Relaxed structures from a DFT study of P on Al's site in Al7BN8 (Cm)

They can include metastable forms and reference structures, such as a clean host or a free molecule. Learned potentials proposed many of the starting structures, and made any amorphous part.

A periodic cell (Al104B15N120P, charge -1, atomic moments summing to 0.4 μB), relaxed in r2SCAN:
240
Lattice="9.7746 -9.1373 5.2844 -9.7746 -9.1373 -5.2844 4.8652 -9.1373 -10.5552" pbc="T T T"
N -1.668 -16.429 -13.312
P -5.134 -16.765 -13.154
Al 0.067 -22.859 -13.139
Al 0.026 -13.702 -13.116
N -1.758 -19.808 -13.023
N -4.344 -15.308 -12.381
N 0.837 -21.33 -12.286
N 0.65 -18.242 -12.29
Al -2.431 -15.182 -12.315
N 0.871 -15.198 -12.28
B -2.451 -18.852 -11.965
N 2.983 -21.313 -10.684
N 2.993 -15.219 -10.67
N -1.913 -12.176 -10.667
N -1.82 -18.383 -10.595
Al 0.043 -18.286 -10.553
Al -4.915 -15.258 -10.587
N -1.785 -15.241 -10.571
Al 0.108 -15.232 -10.557
Al -0.011 -12.175 -10.551
N 3.111 -24.354 -10.543
Al 0.117 -21.319 -10.534
N 3.123 -18.265 -10.539
N 3.128 -12.163 -10.52
Al 4.822 -9.132 -10.458
Al -2.384 -16.759 -9.689
N -4.265 -16.748 -9.671
N -4.279 -13.751 -9.674
Al -2.394 -13.747 -9.661
Al 2.474 -22.856 -9.648
N 5.482 -22.791 -9.636
N 0.633 -19.786 -9.624
Al 2.503 -19.762 -9.644
N 5.481 -19.809 -9.634
N 0.61 -16.769 -9.637
Al 2.492 -16.769 -9.646
N 5.491 -16.728 -9.633
N 0.597 -13.687 -9.644
Al 2.484 -13.669 -9.643
N 5.499 -13.739 -9.636
N 0.618 -10.681 -9.635
Al 2.508 -10.655 -9.607
N 5.501 -10.637 -9.597
N 5.399 -25.844 -9.487
Al 4.917 -22.822 -7.874
Al 0.065 -19.797 -7.852
Al 4.95 -19.779 -7.851
Al 9.822 -19.805 -7.852
Al 4.949 -16.777 -7.854
Al 0.062 -16.739 -7.862
Al 9.832 -16.74 -7.856
Al 4.932 -13.751 -7.864
Al -4.806 -13.695 -7.879
Al 0.069 -13.724 -7.862
Al 0.103 -10.635 -7.854
N 3.011 -22.848 -7.801
N 7.868 -22.621 -7.763
N 7.908 -19.897 -7.802
N 3.035 -19.638 -7.794
N 3.032 -16.882 -7.797
N -1.853 -16.636 -7.825
N 7.917 -16.637 -7.8
N 7.928 -13.885 -7.796
N -1.852 -13.84 -7.813
N 3.023 -13.632 -7.807
N 3.022 -10.914 -7.753
N -6.73 -10.761 -7.773
Al -4.809 -10.663 -7.849
Al 4.93 -10.718 -7.825
N -1.827 -10.527 -7.796
N 2.95 -7.164 -7.837
Al 2.623 -9.112 -7.116
N 0.645 -21.292 -6.969
Al 2.484 -21.251 -6.957
N 5.684 -21.315 -7.008
B 7.332 -21.311 -7.007
N 10.415 -21.315 -6.988
N 0.814 -18.266 -7.009
B 2.454 -18.262 -7.003
N 5.538 -18.278 -6.98
Al 7.38 -18.271 -6.972
N 10.572 -18.272 -7.02
N 5.705 -15.265 -7.008
B 7.338 -15.256 -7.001
N -4.064 -15.232 -7.033
B -2.434 -15.231 -7.019
N 0.646 -15.237 -6.989
Al 2.487 -15.246 -6.977
N 10.423 -15.23 -6.988
N 5.526 -12.285 -6.992
Al 7.361 -12.286 -6.956
B -7.31 -12.162 -6.975
N -4.216 -12.186 -7.005
Al -2.371 -12.181 -6.991
N 0.807 -12.197 -7.014
B 2.454 -12.204 -6.998
N -4.055 -9.138 -7.006
B -2.409 -9.134 -6.991
N 0.738 -9.108 -7.029
N 5.952 -9.615 -6.761
N 12.718 -18.267 -5.464
N 2.977 -18.266 -5.39
N -1.909 -15.23 -5.411
N 7.861 -15.245 -5.389
N -6.775 -12.168 -5.38
N 2.978 -12.204 -5.386
N -1.851 -9.139 -5.421
N 2.973 -6.039 -5.389
Al 5.01 -21.313 -5.251
Al 4.878 -18.276 -5.263
Al 9.899 -18.276 -5.252
Al -0.008 -15.233 -5.273
N 3.131 -15.238 -5.252
Al 5.011 -15.244 -5.25
Al 9.758 -15.226 -5.272
Al -4.876 -12.178 -5.283
N -1.741 -12.186 -5.262
Al 0.137 -12.186 -5.26
Al 4.88 -12.207 -5.272
Al 5.02 -9.181 -5.254
Al 0.053 -9.127 -5.313
N 3.148 -9.123 -5.317
N 3.133 -21.286 -5.235
Al 0.126 -18.267 -5.248
N 8.019 -18.276 -5.248
N 8.011 -12.22 -5.23
N -6.648 -9.108 -5.202
Al -4.751 -9.121 -5.242
Al 0.141 -6.059 -5.249
Al 7.387 -19.765 -4.352
Al -2.391 -16.78 -4.375
N 10.372 -16.721 -4.355
Al 12.243 -16.734 -4.384
N -4.264 -13.68 -4.364
Al -2.382 -13.672 -4.374
N 0.612 -13.736 -4.355
Al 2.495 -13.743 -4.364
N -4.248 -10.682 -4.368
Al -2.362 -10.68 -4.385
N 0.632 -10.63 -4.375
Al 2.515 -10.619 -4.402
N -4.183 -7.592 -4.397
Al -2.334 -7.584 -4.385
N 0.629 -7.623 -4.375
Al 2.506 -7.631 -4.409
N 0.612 -19.801 -4.325
Al 2.494 -19.805 -4.334
N 5.502 -19.772 -4.343
N 5.503 -16.785 -4.342
Al 7.386 -16.791 -4.348
N 0.612 -16.725 -4.34
Al 2.495 -16.72 -4.349
N 5.494 -13.705 -4.341
Al 7.368 -13.704 -4.343
N 10.372 -13.726 -4.346
Al 7.355 -10.757 -4.298
N 5.472 -10.732 -4.29
Al -7.26 -10.617 -4.308
Al -7.276 -7.567 -4.349
N 0.626 -4.518 -4.338
Al 2.504 -4.508 -4.348
Al 0.068 -16.76 -2.558
Al 4.962 -16.741 -2.563
Al 9.862 -16.736 -2.568
Al 0.075 -13.692 -2.58
Al 4.954 -13.721 -2.565
Al 9.821 -13.654 -2.568
Al -4.74 -10.656 -2.576
Al 0.086 -10.658 -2.598
Al -4.759 -7.551 -2.626
Al 0.095 -7.592 -2.593
Al 4.968 -7.632 -2.6
Al 0.089 -4.56 -2.565
N -1.846 -16.865 -2.542
N 7.94 -16.866 -2.505
N 3.041 -16.632 -2.511
N 3.035 -13.82 -2.529
N -1.837 -13.577 -2.529
N 7.913 -13.575 -2.502
N -1.834 -10.772 -2.533
N 7.924 -10.805 -2.483
Al 4.943 -10.661 -2.541
N 3.03 -10.52 -2.528
N 3.05 -7.734 -2.55
N -1.812 -7.48 -2.53
N -1.821 -4.671 -2.508
N 3.053 -4.424 -2.507
Al 2.497 -18.258 -1.653
Al -2.378 -15.225 -1.716
N 0.812 -15.224 -1.719
B 2.462 -15.208 -1.706
N 5.544 -15.227 -1.698
Al 7.386 -15.224 -1.68
N 10.571 -15.164 -1.727
B 12.19 -15.071 -1.744
B -2.414 -12.186 -1.717
N 0.661 -12.173 -1.727
Al 2.501 -12.175 -1.709
N 5.702 -12.193 -1.703
B 7.336 -12.186 -1.686
Al -2.371 -9.115 -1.719
N 0.832 -9.128 -1.745
B 2.46 -9.137 -1.735
N 5.545 -9.135 -1.711
Al 7.385 -9.139 -1.702
B -2.408 -6.058 -1.706
N 0.679 -6.084 -1.719
Al 2.519 -6.088 -1.715
Al -2.381 -3.03 -1.693
N 0.837 -3.027 -1.712
N 0.651 -18.246 -1.635
N 2.96 -15.204 -0.183
N 7.862 -12.185 -0.093
N 2.986 -9.132 -0.128
Al 0.11 -15.187 0.031
Al 4.874 -15.246 0.023
N 8.045 -15.206 0.036
Al 0.009 -12.164 -0.01
N 3.131 -12.175 0.022
Al 5.008 -12.189 0.044
Al 9.763 -12.165 0.035
Al 0.137 -9.128 0.01
Al 4.884 -9.133 0.004
N 8.022 -9.135 0.024
Al 0.017 -6.091 -0.002
N 3.147 -6.092 0.017
Al 5.023 -6.09 0.014
Al 0.143 -3.039 0.046
Al 2.503 -13.671 0.922
N 5.483 -13.738 0.945
Al 7.375 -13.739 0.942
Al 2.5 -10.681 0.913
N 5.498 -10.631 0.925
Al 7.38 -10.624 0.921
Al 2.507 -7.582 0.91
N 5.503 -7.635 0.919
Al 2.512 -4.602 0.915
Al 9.849 -10.621 2.746
N 7.931 -10.528 2.755
B 7.345 -9.139 3.549

A periodic cell (Al41B6N48P), relaxed in r2SCAN:
96
Lattice="9.7657 0 0.0055 4.8829 -9.1373 0.0027 -0.0177 0 -10.5579" pbc="T T T"
N 7.984 -9.126 -10.521
Al 9.865 -9.134 -10.54
Al 4.976 -6.084 -10.517
N 12.876 -6.07 -10.549
N 7.989 -3.049 -10.549
Al 9.869 -3.033 -10.536
Al 9.711 -0.011 -10.509
N 10.344 -7.577 -9.652
Al 12.209 -7.547 -9.675
Al 2.452 -4.58 -9.652
N 5.468 -1.551 -9.656
Al 7.344 -1.565 -9.653
Al 7.391 -7.645 -9.601
N 10.336 -4.583 -9.636
N 5.459 -4.545 -9.639
Al 7.339 -4.535 -9.649
Al 2.483 -1.484 -9.626
N 10.369 -1.496 -9.63
N 5.458 -7.63 -9.504
P 4.777 -7.912 -7.906
Al 9.874 -7.604 -7.852
Al 4.888 -4.65 -7.879
Al 9.778 -4.507 -7.855
Al 4.987 -1.524 -7.858
Al 9.753 -1.417 -7.871
N 7.977 -7.749 -7.79
N 12.688 -7.267 -7.815
N 2.988 -4.625 -7.807
N 7.851 -4.49 -7.798
N 7.844 -1.732 -7.802
N 3.075 -1.375 -7.791
Al 12.365 -9.091 -7.074
N 5.412 -6.355 -7.114
N 5.87 -9.077 -7.003
B 7.445 -9.111 -6.977
N 10.485 -9.129 -7.014
Al 7.331 -6.165 -7.006
N 10.531 -6.026 -7.013
B 12.15 -5.991 -7.032
N 5.664 -3.12 -7.019
B 7.291 -3.075 -7.018
Al 2.464 -2.987 -6.988
N 10.377 -2.968 -7.013
N 7.921 -9.128 -5.374
N 12.715 -6.058 -5.4
N 7.842 -3.053 -5.403
Al 5.035 -9.122 -5.256
Al 9.808 -9.132 -5.293
N 12.924 -9.117 -5.295
Al 4.833 -6.144 -5.306
N 7.967 -6.096 -5.275
Al 9.855 -6.072 -5.265
Al 4.986 -3.06 -5.266
N 3.11 -3.03 -5.259
Al 9.742 -3.022 -5.287
Al 7.381 -7.585 -4.357
N 10.371 -7.619 -4.366
Al 12.249 -7.629 -4.395
N 5.471 -4.632 -4.397
Al 7.355 -4.602 -4.38
Al 2.469 -4.521 -4.376
N 10.348 -4.526 -4.363
Al 2.504 -1.539 -4.365
N 5.502 -1.507 -4.374
Al 7.382 -1.481 -4.401
N 10.383 -1.528 -4.354
N 5.497 -7.591 -4.343
Al 4.934 -7.626 -2.572
Al 9.833 -7.596 -2.584
Al 4.941 -4.57 -2.597
Al 9.817 -4.566 -2.584
Al 4.951 -1.532 -2.594
Al 9.831 -1.491 -2.571
N 12.785 -7.734 -2.535
N 7.912 -7.485 -2.513
N 7.895 -4.703 -2.528
N 3.023 -4.431 -2.534
N 3.029 -1.634 -2.517
N 7.913 -1.386 -2.536
N 5.524 -9.117 -1.674
Al 7.37 -9.129 -1.687
N 10.575 -9.133 -1.744
B 12.206 -9.131 -1.729
N 5.688 -6.102 -1.716
B 7.324 -6.098 -1.716
N 10.409 -6.078 -1.719
Al 12.251 -6.078 -1.718
N 5.528 -3.053 -1.733
B 2.443 -3.034 -1.723
Al 7.37 -3.043 -1.719
N 10.575 -3.032 -1.739
N 12.725 -9.124 -0.121
N 7.838 -6.099 -0.112
N 2.966 -3.035 -0.129
Al 9.742 -6.078 -0.003
Al 4.863 -3.047 -0.011

A periodic cell (Al41B6N48P, charge -2), relaxed in r2SCAN:
96
Lattice="9.7657 0 0.0055 4.8829 -9.1373 0.0027 -0.0177 0 -10.5579" pbc="T T T"
N 12.874 -6.109 -10.54
Al 4.847 -3.07 -10.535
N 7.985 -3.069 -10.527
Al 9.866 -3.081 -10.532
N 3.076 -0.024 -10.498
Al 4.95 -0.032 -10.54
Al 4.974 -6.135 -10.425
Al 9.699 -0.044 -10.433
N 10.275 -7.609 -9.712
Al 12.151 -7.577 -9.678
Al 2.461 -4.625 -9.632
N 5.453 -4.552 -9.607
Al 7.33 -4.552 -9.608
N 10.342 -4.625 -9.632
N 5.474 -1.565 -9.645
Al 7.348 -1.574 -9.623
N 10.394 -1.576 -9.643
Al 2.49 -1.533 -9.61
Al 7.392 -7.676 -9.524
N 5.464 -7.694 -9.444
N 12.278 -7.31 -7.881
Al 9.749 -1.492 -7.895
P 4.775 -8.214 -7.831
Al 10.015 -7.597 -7.845
N 2.98 -4.658 -7.802
Al 4.921 -4.619 -7.809
N 7.899 -4.451 -7.796
Al 9.776 -4.503 -7.845
N 7.84 -1.755 -7.773
Al 5.008 -1.522 -7.838
N 3.124 -1.429 -7.798
N 8.021 -7.766 -7.741
Al 12.362 -9.06 -7.059
B 12.071 -6.043 -7.096
Al 7.382 -6.121 -6.951
N 10.468 -5.97 -6.953
N 5.674 -3.058 -6.992
B 7.29 -3.07 -7.017
Al 2.476 -3.019 -6.978
N 10.393 -3 -6.99
N 1.057 -0.13 -6.998
B 2.59 -0.028 -6.988
N 5.584 -0.025 -6.97
N 5.612 -5.973 -6.91
N 7.848 -3.075 -5.364
N 3.046 -0.021 -5.351
Al 5.016 -9.101 -5.303
Al 4.856 -6.119 -5.309
N 12.722 -6.091 -5.342
Al 9.746 -3.032 -5.269
Al 4.925 -0.015 -5.27
N 8.015 -0.01 -5.261
N 8.015 -6.11 -5.2
Al 9.869 -6.074 -5.213
Al 4.999 -3.078 -5.242
N 3.115 -3.049 -5.24
Al 12.262 -7.647 -4.371
Al 2.489 -4.551 -4.357
Al 7.336 -4.625 -4.353
Al 2.491 -1.554 -4.355
Al 7.376 -1.505 -4.378
N 5.497 -7.604 -4.328
Al 7.378 -7.606 -4.347
N 10.381 -7.64 -4.339
N 5.462 -4.613 -4.297
N 10.369 -4.521 -4.326
N 5.499 -1.526 -4.338
N 10.371 -1.52 -4.344
Al 4.935 -7.652 -2.551
Al 9.826 -7.622 -2.568
Al 9.814 -4.584 -2.57
Al 4.942 -1.557 -2.574
Al 9.826 -1.505 -2.56
N 12.783 -7.761 -2.505
N 7.905 -7.516 -2.482
N 7.894 -4.721 -2.491
Al 4.936 -4.589 -2.534
N 3.02 -4.446 -2.499
N 3.021 -1.658 -2.498
N 7.91 -1.417 -2.514
N 5.673 -6.133 -1.658
B 7.305 -6.124 -1.673
N 10.403 -6.097 -1.71
Al 12.25 -6.103 -1.702
B 2.443 -3.066 -1.705
N 5.526 -3.063 -1.693
Al 7.366 -3.063 -1.694
N 10.568 -3.056 -1.727
Al 2.464 -0.017 -1.661
N 5.678 -0.023 -1.736
B 7.324 -0.02 -1.704
N 0.622 -0.008 -1.639
N 7.811 -6.12 -0.083
N 2.974 -3.075 -0.115
N 7.824 -0.017 -0.132
Al 9.708 -6.103 -0.001

A periodic cell (Al41B6N48P, charge -2), relaxed in r2SCAN:
96
Lattice="9.7657 0 0.0055 4.8829 -9.1373 0.0027 -0.0177 0 -10.5579" pbc="T T T"
Al 5.047 -6.076 -10.551
N 8.006 -9.053 -10.475
Al 9.743 -6.084 -10.522
Al 4.882 -3.057 -10.548
N 7.992 -3.12 -10.493
Al 9.866 -3.029 -10.524
Al -0.001 -0.009 -10.54
Al 5.002 -0.002 -10.514
Al 12.317 -7.648 -9.75
Al 2.491 -4.589 -9.694
N 10.456 -7.604 -9.628
Al 7.437 -4.704 -9.559
N 5.503 -4.558 -9.62
N 10.392 -4.558 -9.642
N 5.484 -1.556 -9.612
Al 7.364 -1.613 -9.615
N 10.373 -1.482 -9.599
Al 2.501 -1.432 -9.598
N 5.565 -7.628 -9.497
Al 7.543 -7.455 -9.528
N 13.165 -7.9 -8.061
P 4.992 -7.695 -7.924
Al 9.821 -7.541 -7.875
Al 4.96 -4.591 -7.864
Al 9.71 -4.551 -7.897
Al 9.77 -1.535 -7.854
N 3.015 -4.633 -7.814
N 7.876 -1.66 -7.752
Al 4.968 -1.486 -7.831
N 7.954 -7.943 -7.669
N 7.825 -4.266 -7.669
N 3.041 -1.409 -7.742
Al 7.485 -6.126 -7.199
N 5.626 -9.039 -7.072
N 5.488 -6.298 -7.123
N 10.472 -9.074 -6.999
N 10.602 -5.986 -7.007
N 5.649 -3.039 -6.983
N 10.398 -3.025 -6.99
Al 7.427 -0.011 -6.962
B 12.089 -5.674 -6.883
Al 2.477 -3.014 -6.93
B 7.329 -2.993 -6.948
B 2.602 -0.052 -6.948
N 12.746 -6.083 -5.659
N 7.995 -6.088 -5.354
N 7.864 -2.985 -5.351
N 3.002 -0.052 -5.372
Al 9.806 -9.107 -5.262
Al 4.826 -6.116 -5.261
Al 4.973 -9.115 -5.239
N 12.879 -9.067 -5.207
Al 9.873 -6.068 -5.24
N 3.105 -3.095 -5.192
Al 4.979 -3.036 -5.235
Al 9.767 -3.04 -5.248
N 5.516 -7.598 -4.384
Al 7.396 -7.582 -4.414
N 10.398 -7.603 -4.355
N 5.505 -4.598 -4.413
Al 7.382 -4.589 -4.422
N 10.379 -1.517 -4.352
Al 12.312 -7.468 -4.266
N 10.4 -4.541 -4.343
Al 2.499 -1.576 -4.308
N 5.486 -1.486 -4.338
Al 7.376 -1.453 -4.318
Al 2.559 -4.673 -4.215
Al 4.87 -7.575 -2.609
Al 9.878 -7.598 -2.566
N 7.95 -7.489 -2.592
N 7.938 -4.7 -2.595
Al 4.878 -4.611 -2.614
Al 9.867 -4.571 -2.56
Al 9.829 -1.476 -2.553
N 3.029 -1.569 -2.471
Al 4.943 -1.544 -2.548
N 7.921 -1.469 -2.493
N 12.759 -7.947 -2.412
N 3 -4.22 -2.379
Al 12.343 -6.088 -1.873
N 5.719 -6.102 -1.752
B 7.378 -6.094 -1.807
N 5.544 -9.077 -1.694
Al 7.394 -9.052 -1.67
N 10.466 -6.084 -1.693
N 5.538 -3.086 -1.723
Al 7.385 -3.119 -1.69
B 2.465 -2.958 -1.663
N 10.566 -2.989 -1.705
B 7.359 -0.088 -1.689
N 5.686 -0.035 -1.705
N 7.874 -6.096 -0.337
N 7.893 -0.096 -0.123
N 12.952 -6.103 -0.018
N 2.997 -2.976 -0.05

A periodic cell (Al41B6N48P, charge -1, atomic moments summing to 0.4 μB), relaxed in r2SCAN:
96
Lattice="9.7657 0 0.0055 4.8829 -9.1373 0.0027 -0.0177 0 -10.5579" pbc="T T T"
N 7.981 -9.135 -10.514
Al 4.977 -6.105 -10.486
N 7.996 -3.059 -10.544
Al 9.874 -3.045 -10.539
Al 4.979 -0.006 -10.54
Al 9.707 -0.01 -10.475
N 10.336 -7.586 -9.672
Al 12.208 -7.545 -9.676
Al 2.461 -4.594 -9.651
N 5.482 -1.556 -9.657
Al 7.366 -7.659 -9.573
N 10.345 -4.595 -9.642
N 5.464 -4.546 -9.634
Al 7.343 -4.543 -9.636
Al 7.359 -1.568 -9.639
Al 2.49 -1.5 -9.622
N 10.378 -1.517 -9.635
N 5.436 -7.648 -9.457
Al 9.904 -7.608 -7.858
N 12.6 -7.231 -7.873
Al 4.905 -4.642 -7.863
Al 9.786 -4.509 -7.856
Al 5.02 -1.524 -7.852
Al 9.76 -1.423 -7.875
P 4.726 -7.958 -7.763
N 7.999 -7.757 -7.785
N 2.995 -4.624 -7.813
N 7.876 -4.489 -7.798
N 7.85 -1.759 -7.786
N 3.118 -1.402 -7.801
Al 12.416 -9.064 -7.07
N 5.471 -6.254 -7.077
B 12.144 -6.006 -7.083
N 10.506 -9.13 -7.012
Al 7.35 -6.159 -6.998
N 10.525 -6.017 -7.01
N 5.679 -3.11 -7.012
B 7.305 -3.074 -7.017
Al 2.479 -2.993 -6.992
N 10.392 -2.98 -7.011
N 1.053 -0.013 -7.016
B 2.585 -0.005 -6.999
N 12.726 -6.072 -5.383
N 7.852 -3.065 -5.389
N 3.064 -0.003 -5.379
Al 5.01 -9.096 -5.314
Al 4.843 -6.146 -5.314
N 7.988 -6.103 -5.262
Al 9.87 -6.072 -5.263
Al 4.993 -3.068 -5.263
N 3.117 -3.036 -5.257
Al 9.752 -3.017 -5.286
Al 4.949 -0.003 -5.296
N 8.012 -0.002 -5.256
Al 7.39 -7.599 -4.364
N 10.378 -7.62 -4.361
Al 12.256 -7.635 -4.385
N 5.475 -4.633 -4.378
Al 7.357 -4.614 -4.376
Al 2.481 -4.534 -4.379
N 10.36 -4.523 -4.359
Al 2.501 -1.536 -4.373
N 5.505 -1.52 -4.364
Al 7.382 -1.499 -4.385
N 10.379 -1.508 -4.362
N 5.506 -7.597 -4.347
Al 4.941 -7.635 -2.574
Al 9.835 -7.604 -2.584
Al 4.946 -4.579 -2.586
Al 9.821 -4.57 -2.586
Al 4.95 -1.539 -2.591
Al 9.834 -1.488 -2.575
N 12.791 -7.738 -2.524
N 7.915 -7.497 -2.509
N 7.901 -4.71 -2.52
N 3.028 -4.433 -2.531
N 3.028 -1.638 -2.518
N 7.916 -1.401 -2.522
N 5.521 -9.12 -1.66
Al 7.365 -9.136 -1.681
N 5.686 -6.113 -1.7
B 7.321 -6.11 -1.706
N 10.408 -6.082 -1.721
Al 12.253 -6.083 -1.723
N 5.532 -3.058 -1.726
Al 7.374 -3.051 -1.711
B 2.449 -3.042 -1.724
N 10.576 -3.037 -1.741
N 5.688 -0.004 -1.745
B 7.332 -0.003 -1.712
N 12.718 -9.132 -0.137
N 7.831 -6.11 -0.104
N 2.973 -3.045 -0.13
Al 9.736 -6.09 -0.005
N 12.897 -6.072 -0.007
Al 4.871 -3.053 -0.005

A periodic cell (Al41B6N48P, charge -1, atomic moments summing to 0.4 μB), relaxed in r2SCAN:
96
Lattice="9.7657 0 0.0055 4.8829 -9.1373 0.0027 -0.0177 0 -10.5579" pbc="T T T"
Al 4.979 -0.019 -10.55
Al 4.993 -6.116 -10.475
N 12.892 -6.093 -10.548
N 8.001 -3.044 -10.538
Al 9.881 -3.046 -10.533
N 3.101 -0.013 -10.519
Al 9.71 -0.013 -10.458
N 10.3 -7.593 -9.713
Al 12.182 -7.566 -9.671
N 5.493 -1.559 -9.652
Al 7.446 -7.659 -9.568
Al 2.468 -4.608 -9.64
N 5.469 -4.554 -9.627
N 10.347 -4.595 -9.63
Al 7.346 -4.531 -9.637
Al 2.502 -1.509 -9.622
Al 7.376 -1.538 -9.631
N 10.394 -1.525 -9.629
N 5.496 -7.654 -9.434
N 12.295 -7.255 -7.861
Al 4.907 -4.654 -7.858
Al 9.758 -1.444 -7.884
P 4.919 -7.957 -7.766
N 8.053 -7.757 -7.771
Al 10.058 -7.575 -7.849
N 2.995 -4.632 -7.804
N 7.87 -4.471 -7.797
Al 9.771 -4.48 -7.849
N 7.86 -1.747 -7.774
Al 5.019 -1.528 -7.848
N 3.117 -1.4 -7.797
Al 12.402 -9.024 -7.1
N 5.513 -6.276 -7.079
N 5.95 -9.125 -7.011
B 7.517 -9.129 -6.997
Al 7.405 -6.156 -6.995
B 12.069 -6.002 -7.047
N 5.678 -3.12 -7.007
B 7.306 -3.075 -7.007
Al 2.486 -2.997 -6.986
N 10.399 -2.957 -7.002
N 5.619 -0.025 -6.993
N 10.458 -5.938 -6.949
N 12.726 -6.066 -5.387
N 7.857 -3.065 -5.384
N 3.057 -0.003 -5.368
Al 5.03 -9.113 -5.276
N 12.924 -9.124 -5.289
Al 4.847 -6.145 -5.312
Al 4.994 -3.063 -5.259
N 3.118 -3.038 -5.25
Al 9.756 -3.021 -5.277
Al 4.941 0 -5.296
N 7.971 -6.097 -5.238
Al 9.842 -6.059 -5.225
Al 7.391 -7.6 -4.351
N 10.378 -7.619 -4.358
Al 12.259 -7.63 -4.399
N 5.472 -4.631 -4.374
Al 7.353 -4.604 -4.361
Al 2.482 -4.534 -4.368
Al 2.511 -1.542 -4.363
N 5.508 -1.516 -4.362
Al 7.386 -1.486 -4.406
N 5.509 -7.598 -4.339
N 10.361 -4.514 -4.337
N 10.39 -1.516 -4.349
Al 4.938 -7.636 -2.565
Al 9.839 -7.605 -2.578
Al 4.946 -4.58 -2.578
Al 9.822 -4.564 -2.573
Al 4.953 -1.54 -2.591
Al 9.835 -1.488 -2.563
N 12.791 -7.738 -2.54
N 7.916 -7.495 -2.499
N 7.899 -4.704 -2.508
N 3.031 -4.438 -2.521
N 3.031 -1.643 -2.512
N 7.92 -1.396 -2.542
N 5.692 -0.009 -1.755
N 5.691 -6.116 -1.694
B 7.324 -6.105 -1.695
N 10.415 -6.078 -1.722
Al 12.26 -6.091 -1.711
N 5.536 -3.058 -1.724
B 2.455 -3.048 -1.714
Al 7.378 -3.039 -1.707
N 10.583 -3.035 -1.732
Al 2.485 -0.001 -1.678
B 7.333 -0.001 -1.731
N 5.522 -9.12 -1.647
N 12.726 -9.127 -0.165
N 7.837 -6.099 -0.104
N 2.985 -3.057 -0.126
Al 9.738 -6.082 -0.009
Al 4.882 -3.058 0.002

A periodic cell (Al41B6N48P, charge +2), relaxed in HSE06:
96
Lattice="9.7657 0 0.0055 4.8829 -9.1373 0.0027 -0.0177 0 -10.5579" pbc="T T T"
N 8.023 -9.134 -10.527
Al 5.013 -6.083 -10.526
Al 9.767 -6.091 -10.542
N 12.91 -6.111 -10.499
N 8.01 -3.065 -10.539
Al 9.888 -3.048 -10.539
Al 5.025 -0.006 -10.533
Al 12.293 -7.657 -9.707
Al 7.36 -1.583 -9.659
Al 7.462 -7.644 -9.631
N 10.419 -7.589 -9.606
Al 2.465 -4.612 -9.633
N 5.469 -4.552 -9.62
N 10.36 -4.589 -9.612
Al 7.361 -4.544 -9.649
N 5.484 -1.56 -9.635
Al 2.493 -1.484 -9.645
N 10.369 -1.493 -9.627
N 5.54 -7.647 -9.501
N 13.152 -7.947 -8.033
P 4.978 -7.719 -7.929
Al 4.925 -4.604 -7.864
Al 9.789 -4.508 -7.854
Al 4.976 -1.512 -7.856
Al 9.783 -1.542 -7.884
N 7.985 -7.741 -7.784
Al 9.908 -7.6 -7.832
N 7.872 -4.484 -7.785
N 7.886 -1.761 -7.792
N 3.042 -1.337 -7.787
N 2.995 -4.668 -7.72
N 5.679 -9.02 -7.1
N 5.454 -6.307 -7.124
B 7.446 -9.094 -7.011
N 10.477 -9.125 -6.996
Al 7.381 -6.134 -6.995
N 10.613 -6.005 -6.963
N 5.678 -3.096 -7.008
B 7.318 -3.083 -6.996
N 10.41 -3.001 -6.982
Al 7.426 -0.117 -6.989
Al 2.482 -2.946 -6.949
B 12.072 -5.66 -6.756
N 7.858 -9.114 -5.432
N 12.708 -6.014 -5.414
N 7.841 -3.051 -5.401
Al 4.993 -9.112 -5.251
Al 9.772 -9.128 -5.28
N 12.896 -9.123 -5.259
Al 4.845 -6.111 -5.294
N 7.972 -6.087 -5.269
Al 9.738 -3.025 -5.261
Al 9.845 -6.068 -5.208
N 3.119 -3.018 -5.237
Al 4.998 -3.044 -5.247
N 5.481 -7.575 -4.369
Al 7.371 -7.575 -4.356
N 10.358 -7.622 -4.357
Al 12.229 -7.637 -4.369
N 5.473 -4.622 -4.388
Al 7.36 -4.596 -4.36
Al 2.497 -1.524 -4.355
N 5.485 -1.491 -4.361
Al 7.367 -1.488 -4.364
N 10.379 -1.514 -4.371
Al 2.472 -4.469 -4.298
N 10.358 -4.521 -4.335
Al 4.947 -7.622 -2.578
Al 9.846 -7.603 -2.563
Al 4.962 -4.568 -2.577
Al 9.826 -4.578 -2.553
Al 4.955 -1.536 -2.575
Al 9.845 -1.497 -2.575
N 12.802 -7.729 -2.536
N 7.922 -7.481 -2.518
N 7.906 -4.716 -2.515
N 3.042 -4.429 -2.488
N 3.034 -1.646 -2.508
N 7.923 -1.397 -2.532
N 5.553 -9.117 -1.695
Al 7.396 -9.129 -1.695
N 5.715 -6.107 -1.713
B 7.347 -6.099 -1.723
N 10.435 -6.088 -1.697
Al 12.275 -6.093 -1.686
N 5.545 -3.054 -1.719
Al 7.385 -3.051 -1.707
B 2.452 -3.04 -1.71
N 10.596 -3.035 -1.732
N 5.717 -0.004 -1.738
B 7.342 -0.032 -1.74
N 7.873 -0.039 -0.185
N 7.873 -6.102 -0.112
N 2.974 -3.052 -0.099
Al 4.875 -3.05 -0.005
Al 9.757 -0.03 0.001
